Relaxed structures from a DFT study of Mg on Zn's site next to a vacancy of Zn in ZnO (P63mc)

They can include metastable forms, forms that only their symmetry keeps from distorting, and reference structures, such as a clean host or a free molecule. Many lattices were held, and may come from another functional. Learned potentials proposed many of the starting structures, and made any amorphous part.

A supercell with the defect (1 Mg, 70 O and 68 Zn atoms, charge +1, net moment 3 μB), relaxed in HSE06:
139
Lattice="0 11.2078 -5.2115 8.0885 -8.4059 -5.2115 -8.0885 -8.4059 -5.2115" pbc="T T T"
O -0.001 -9.34 -13.651
O -0.006 -3.733 -13.664
Zn 1.619 -4.677 -13.066
Zn 0.015 -7.466 -13.027
Zn -1.609 -4.665 -13.034
Zn -3.227 -1.877 -13.025
Zn 0.003 -1.879 -13.029
Zn 3.235 -1.878 -13.028
O -3.235 -7.479 -11.052
O -1.622 -4.673 -11.051
O 1.619 -4.675 -11.073
O 0.001 -13.069 -11.037
O -1.612 -10.28 -11.049
O 1.618 -10.281 -11.046
O 0.002 -7.477 -11.048
O 3.236 -7.477 -11.048
O -3.239 -1.868 -11.049
O -0.001 -1.869 -11.046
O 3.239 -1.869 -11.046
O -4.854 0.935 -11.038
O -1.621 0.937 -11.045
O 1.62 0.938 -11.033
O 4.859 0.938 -11.045
Zn 0.046 -14.964 -10.456
Mg -6.469 1.891 -10.453
Zn -1.62 -12.146 -10.41
Zn 1.619 -12.141 -10.392
Zn 0.005 -9.343 -10.42
Zn -1.609 -6.538 -10.435
Zn 1.619 -6.534 -10.434
Zn -3.23 -3.733 -10.431
Zn 0.007 -3.743 -10.441
Zn 3.231 -3.743 -10.441
Zn -4.85 -0.933 -10.413
Zn -1.617 -0.936 -10.429
Zn 1.619 -0.94 -10.432
Zn 4.854 -0.935 -10.429
Zn -3.235 1.866 -10.403
Zn -0.003 1.874 -10.425
Zn 3.242 1.874 -10.424
Zn 6.474 1.866 -10.404
O 1.619 -6.532 -8.45
O -4.655 -6.424 -8.527
O -0.001 -3.742 -8.454
O 3.24 -3.742 -8.454
O -6.469 1.856 -8.473
O -4.845 4.674 -8.451
O -1.619 -12.142 -8.436
O 1.619 -12.136 -8.424
O -3.223 -9.344 -8.449
O 0.005 -9.335 -8.44
O 3.232 -9.335 -8.44
O -1.62 -6.538 -8.449
O 4.856 -6.539 -8.449
O -6.47 -3.727 -8.449
O -3.237 -3.739 -8.446
O 6.475 -3.739 -8.447
O -4.85 -0.935 -8.439
O -1.619 -0.938 -8.446
O 1.618 -0.943 -8.44
O 4.857 -0.938 -8.447
O -3.239 1.868 -8.432
O -0.005 1.871 -8.436
O 3.242 1.871 -8.435
O 6.476 1.867 -8.432
O -1.615 4.672 -8.442
O 1.618 4.677 -8.45
O 4.854 4.671 -8.442
Zn 1.619 0.93 -7.873
Zn -4.76 -10.317 -7.766
Zn -1.591 -10.284 -7.81
Zn 1.619 -10.271 -7.803
Zn 4.829 -10.283 -7.81
Zn -3.161 -7.523 -7.768
Zn 0.013 -7.469 -7.818
Zn 3.224 -7.468 -7.818
Zn -1.611 -4.668 -7.82
Zn 1.619 -4.667 -7.826
Zn 4.85 -4.668 -7.82
Zn -4.861 -4.581 -7.765
Zn -3.234 -1.861 -7.814
Zn -0.006 -1.878 -7.839
Zn 3.244 -1.879 -7.839
Zn 6.471 -1.861 -7.815
Zn -6.47 -1.845 -7.808
Zn -4.866 0.94 -7.815
Zn -1.628 0.928 -7.831
Zn 4.865 0.928 -7.831
Zn -3.242 3.741 -7.822
Zn 0.001 3.746 -7.833
Zn 3.236 3.746 -7.832
Zn -1.624 6.53 -7.813
Zn 1.619 6.536 -7.817
O 1.618 0.931 -5.855
O -6.47 -7.481 -5.801
O -3.232 -7.473 -5.827
O -0.002 -7.467 -5.839
O 3.239 -7.467 -5.839
O 6.47 -7.473 -5.828
O -4.852 -4.664 -5.825
O -1.619 -4.669 -5.843
O 1.619 -4.664 -5.844
O 4.856 -4.668 -5.843
O -3.238 -1.874 -5.837
O -0.003 -1.867 -5.846
O 3.24 -1.866 -5.845
O -1.616 0.927 -5.842
O -3.229 3.733 -5.839
O 0.007 3.74 -5.844
O 3.231 3.739 -5.842
O -1.612 6.539 -5.838
O 1.619 6.546 -5.84
O 0.004 9.34 -5.828
Zn 1.619 -0.933 -5.311
Zn 0.004 1.867 -5.318
Zn 3.232 1.866 -5.316
Zn -4.897 -6.559 -5.243
Zn -1.618 -6.532 -5.206
Zn 1.619 -6.534 -5.221
Zn 4.855 -6.532 -5.206
Zn -3.231 -3.74 -5.199
Zn -0.001 -3.741 -5.223
Zn 3.239 -3.741 -5.223
Zn -4.856 -0.936 -5.209
Zn -1.627 -0.942 -5.222
Zn 4.865 -0.942 -5.222
Zn -3.241 1.867 -5.224
Zn -1.62 4.673 -5.22
Zn 1.619 4.685 -5.219
Zn -0.001 7.473 -5.202
O 1.62 -1.165 -3.305
O -0.2 1.984 -3.318
O -3.233 -3.736 -3.225
O 0.001 -3.735 -3.239
O 3.237 -3.736 -3.239
O -1.627 -0.939 -3.238
Zn -0.09 -1.911 -2.556
Zn -1.691 0.883 -2.557
Zn 0.01 3.825 -2.554
